Relaxed structures: Im-3m Na(110) on P63/mmc AuSn(10-11)

9 cells of Na(110) on 4 of AuSn(10-11), with [3-31] along [01-1-1]; the film is strained by +3.5% and +1.2% in the plane and −1.5% along its normal. The learned potential PET-MAD placed the film on the substrate, for up to three pairs of terminations. DFT then relaxed up to 6 Å on each side of the interface, with the rest of the substrate held and the rest of the film rigid, and the same atoms of each slab alone.

The interface (Au32Na36Sn32), relaxed in r2SCAN+rVV10:
100
Lattice="-6.5014 6.7296 0 -10.8357 -6.7296 0 0 0 34.56" pbc="T T F"
Sn -15.167 1.294 6.868
Sn -10.832 1.294 6.868
Sn -6.498 1.294 6.868
Sn -2.164 1.294 6.868
Au -10.827 -3.554 7.176
Au -6.492 -3.554 7.176
Sn -12.993 -1.921 7.246
Sn -8.659 -1.921 7.246
Sn -4.325 -1.921 7.246
Au -8.659 3.176 7.176
Au -4.325 3.176 7.176
Sn -6.492 4.809 7.246
Au -10.835 -6.159 8.593
Au -13.002 0.571 8.593
Au -8.668 0.571 8.593
Au -4.334 0.571 8.593
Sn -10.833 -3.669 9.974
Sn -6.499 -3.669 9.974
Sn -8.666 3.061 9.974
Sn -4.332 3.061 9.974
Au -13.001 -1.832 10.157
Au -8.667 -1.832 10.157
Au -4.333 -1.832 10.157
Au -6.5 4.897 10.157
Sn -15.168 0.035 10.367
Sn -10.833 0.035 10.367
Sn -6.499 0.035 10.367
Sn -2.165 0.035 10.367
Au -13.003 -4.187 11.741
Au -8.669 -4.187 11.741
Au -10.836 2.542 11.741
Au -6.501 2.542 11.741
Sn -12.972 -1.669 13.041
Sn -8.637 -1.669 13.042
Sn -4.296 -1.665 13.037
Sn -6.474 5.066 13.034
Au -10.815 0.2 13.246
Au -15.146 0.212 13.259
Au -6.486 0.212 13.26
Au -2.144 0.207 13.262
Sn -10.831 -4.681 13.576
Sn -12.995 2.049 13.573
Sn -8.665 2.047 13.583
Sn -4.329 2.035 13.584
Au -15.151 -2.153 14.801
Au -10.806 -2.143 14.834
Au -6.457 -2.141 14.812
Au -8.628 4.586 14.831
Sn -15.123 0.4 16.107
Sn -10.804 0.432 16.08
Sn -6.407 0.408 16.116
Sn -2.088 0.404 16.111
Au -10.792 -4.472 16.52
Sn -13.004 -2.639 16.525
Sn -8.611 -2.649 16.538
Au -4.279 2.236 16.546
Au -12.961 2.258 16.522
Au -8.608 2.271 16.52
Sn -4.297 -2.627 16.551
Sn -6.432 4.088 16.555
Au -8.642 -0.204 17.804
Au -12.983 -0.225 17.9
Au -4.199 -0.236 17.944
Au -6.424 6.53 17.927
Na -10.854 -2.108 18.666
Na -6.442 -1.941 18.845
Na -8.537 4.58 18.769
Na -8.568 -4.909 18.903
Na -15.148 -2.054 18.876
Na -10.917 1.803 18.861
Na -2.104 1.775 18.903
Na -6.409 1.679 18.966
Na -9.113 -0.406 20.72
Na -10.639 -6.514 21.053
Na -3.691 -0.672 21.077
Na -13.026 -0.323 21.112
Na -6.735 3.837 22.035
Na -7.026 -3.416 22.078
Na -10.573 -3.195 22.055
Na -3.32 2.819 22.097
Na -10.115 2.531 22.174
Na -6.53 0.365 22.332
Na -8.815 -4.47 24.909
Na -12.186 -2.974 24.909
Na -5.203 -2.227 24.909
Na -15.557 -1.479 24.909
Na -8.575 -0.731 24.909
Na -1.591 0.017 24.909
Na -11.946 0.765 24.909
Na -4.963 1.512 24.909
Na -8.334 3.008 24.909
Na -10.621 -5.587 27.819
Na -7.009 -3.344 27.819
Na -10.38 -1.849 27.819
Na -3.397 -1.101 27.819
Na -13.751 -0.353 27.819
Na -6.768 0.395 27.819
Na -10.139 1.89 27.819
Na -3.156 2.638 27.819
Na -6.528 4.133 27.819

The strained slab of Im-3m Na(110) alone (Na36), relaxed in r2SCAN+rVV10:
36
Lattice="-6.5014 6.7296 0 -10.8357 -6.7296 0 0 0 22.4" pbc="T T F"
Na -15.528 -1.512 6.848
Na -8.775 -4.51 6.853
Na -12.161 -3.013 6.859
Na -5.17 -2.27 6.879
Na -8.538 -0.764 6.857
Na -1.566 -0.026 6.855
Na -11.916 0.731 6.851
Na -4.935 1.473 6.859
Na -8.301 2.969 6.86
Na -10.592 -5.625 9.721
Na -6.973 -3.393 9.727
Na -10.333 -1.908 9.722
Na -3.361 -1.153 9.728
Na -13.716 -0.404 9.72
Na -6.732 0.35 9.726
Na -10.104 1.836 9.721
Na -3.13 2.594 9.73
Na -6.493 4.095 9.721
Na -8.774 -4.509 12.642
Na -12.145 -3.013 12.642
Na -5.162 -2.266 12.642
Na -15.516 -1.518 12.642
Na -8.533 -0.77 12.642
Na -1.55 -0.022 12.642
Na -11.904 0.725 12.642
Na -4.921 1.473 12.642
Na -8.292 2.969 12.642
Na -10.579 -5.626 15.552
Na -6.967 -3.383 15.552
Na -10.338 -1.888 15.552
Na -3.355 -1.14 15.552
Na -13.71 -0.392 15.552
Na -6.726 0.356 15.552
Na -10.098 1.851 15.552
Na -3.115 2.599 15.552
Na -6.486 4.094 15.552

The interface (Au32Na36Sn32), relaxed in r2SCAN+rVV10:
100
Lattice="-6.5014 6.7296 0 -10.8357 -6.7296 0 0 0 35.84" pbc="T T F"
Au -15.172 -1.304 7.078
Au -10.838 -1.304 7.078
Au -6.504 -1.304 7.078
Au -2.169 -1.304 7.078
Sn -15.17 1.193 7.871
Sn -10.836 1.193 7.871
Sn -6.502 1.193 7.871
Sn -2.167 1.193 7.871
Au -10.835 -3.858 8.186
Au -6.501 -3.858 8.186
Au -8.668 2.871 8.186
Au -4.334 2.871 8.186
Sn -13.004 -2.074 8.521
Sn -8.67 -2.074 8.521
Sn -4.336 -2.074 8.521
Sn -6.503 4.655 8.521
Au -10.84 -6.189 9.774
Au -13.007 0.54 9.774
Au -8.672 0.54 9.774
Au -4.338 0.54 9.774
Sn -10.835 -3.682 11.102
Sn -6.5 -3.682 11.102
Sn -8.668 3.048 11.102
Sn -4.333 3.048 11.102
Au -13.003 -1.841 11.32
Au -8.668 -1.841 11.32
Au -4.334 -1.841 11.32
Au -6.501 4.888 11.32
Sn -15.171 0.018 11.552
Sn -10.837 0.018 11.552
Sn -6.503 0.018 11.552
Sn -2.168 0.018 11.552
Au -13.003 -4.187 12.876
Au -8.669 -4.187 12.876
Au -10.836 2.542 12.876
Au -6.501 2.542 12.876
Sn -8.654 -1.654 14.215
Sn -4.29 -1.661 14.24
Sn -12.972 -1.637 14.204
Sn -6.493 5.071 14.236
Au -15.156 0.225 14.432
Au -6.476 0.211 14.413
Au -2.151 0.23 14.531
Au -10.807 0.261 14.527
Sn -10.84 -4.678 14.631
Sn -4.327 2.07 14.616
Sn -13.002 2.055 14.699
Sn -8.658 2.067 14.704
Au -15.127 -2.156 15.96
Au -10.846 -2.179 15.953
Au -6.474 -2.174 15.974
Au -8.647 4.554 16.037
Sn -15.156 0.433 17.227
Sn -6.52 0.446 17.186
Au -10.818 -4.649 17.445
Sn -10.802 0.268 17.397
Sn -2.121 0.358 17.419
Au -4.306 1.999 17.419
Sn -8.633 -2.762 17.622
Au -12.935 2.01 17.578
Au -8.728 2.074 17.568
Sn -13.017 -2.882 17.7
Sn -6.409 3.931 17.667
Sn -10.875 3.971 17.752
Na -13.361 -0.334 19.627
Na -4.503 -0.159 19.624
Na -10.678 -6.522 19.736
Na -8.221 -0.096 19.682
Na -10.839 -2.622 19.88
Na -8.44 4.208 19.894
Na -10.831 1.883 20.099
Na -4.369 3.363 20.058
Na -7.408 -3.637 20.251
Na -2.449 0.094 22.824
Na -12.997 -2.934 22.942
Na -5.871 -2.117 22.926
Na -5.933 1.506 22.873
Na -9.655 -4.573 22.991
Na -9.425 -0.83 22.968
Na -5.593 5.234 22.959
Na -12.761 0.761 23.064
Na -9.175 2.956 23.14
Na -11.462 -5.595 25.912
Na -7.85 -3.352 25.912
Na -11.221 -1.856 25.912
Na -4.238 -1.108 25.912
Na -14.592 -0.361 25.912
Na -7.609 0.387 25.912
Na -10.98 1.882 25.912
Na -3.997 2.63 25.912
Na -7.368 4.126 25.912
Na -9.656 -4.469 28.822
Na -13.027 -2.974 28.822
Na -6.044 -2.226 28.822
Na -9.415 -0.731 28.822
Na -2.432 0.017 28.822
Na -12.786 0.765 28.822
Na -5.803 1.513 28.822
Na -9.174 3.008 28.822
Na -5.562 5.251 28.822
